Relaxed surfaces of La (Fm-3m)

Miller indices refer to the conventional cell with roughly a = 5.4 Å. A slab's termination, or an adsorbate's site, needn't be the most stable one. Unless it was free, the lattice is the bulk crystal's, which may come from another functional.

A (100) slab (La6), relaxed in r2SCAN:
6
Lattice="3.7375 0 0 0 3.7375 0 0 0 28.854" pbc="T T F"
La 0 0 8.098
La 1.869 1.869 10.54
La 0 0 13.046
La 1.869 1.869 15.808
La 0 0 18.314
La 1.869 1.869 20.756

A (111) slab (La5), relaxed in r2SCAN:
5
Lattice="3.7375 0 0 -1.8687 3.2367 0 0 0 27.8465" pbc="T T F"
La 0 0 7.935
La 0 2.158 10.802
La 1.869 1.079 13.923
La 0 0 17.045
La 0 2.158 19.911

A (311) slab (La20), relaxed in r2SCAN:
20
Lattice="3.7375 0 0 0 12.3958 0 0 0 31.5766" pbc="T T F"
La 0 12.335 8.223
La 1.869 9.675 9.379
La 0 3.218 9.606
La 0 6.776 11.106
La 1.869 0.537 11.185
La 0 10.06 12.434
La 1.869 4.014 12.544
La 0 1.261 14.164
La 1.869 7.236 14.264
La 0 4.436 15.795
La 1.869 10.777 15.782
La 0 7.977 17.313
La 1.869 1.556 17.413
La 0 11.199 19.033
La 1.869 5.153 19.143
La 0 2.28 20.392
La 1.869 8.437 20.47
La 1.869 11.995 21.971
La 0 5.538 22.198
La 1.869 2.878 23.353

A (331) slab (La26), relaxed in r2SCAN:
26
Lattice="3.7375 0 0 0 16.2913 0 0 0 31.4037" pbc="T T F"
La 0 15.864 8.156
La 1.869 2.75 9.025
La 0 11.297 9.199
La 0 6.044 10.057
La 1.869 14.088 10.606
La 0 0.89 11.454
La 1.869 9.052 11.555
La 1.869 3.939 12.415
La 0 11.856 12.771
La 0 6.831 13.695
La 1.869 14.946 13.967
La 0 1.795 15.011
La 1.869 9.765 15.163
La 1.869 4.812 16.24
La 0 12.781 16.393
La 1.869 15.921 17.437
La 0 7.745 17.708
La 0 2.721 18.633
La 1.869 10.638 18.988
La 1.869 5.524 19.848
La 0 13.686 19.95
La 1.869 0.488 20.798
La 0 8.532 21.347
La 0 3.279 22.205
La 1.869 11.827 22.379
La 0 15.003 23.247
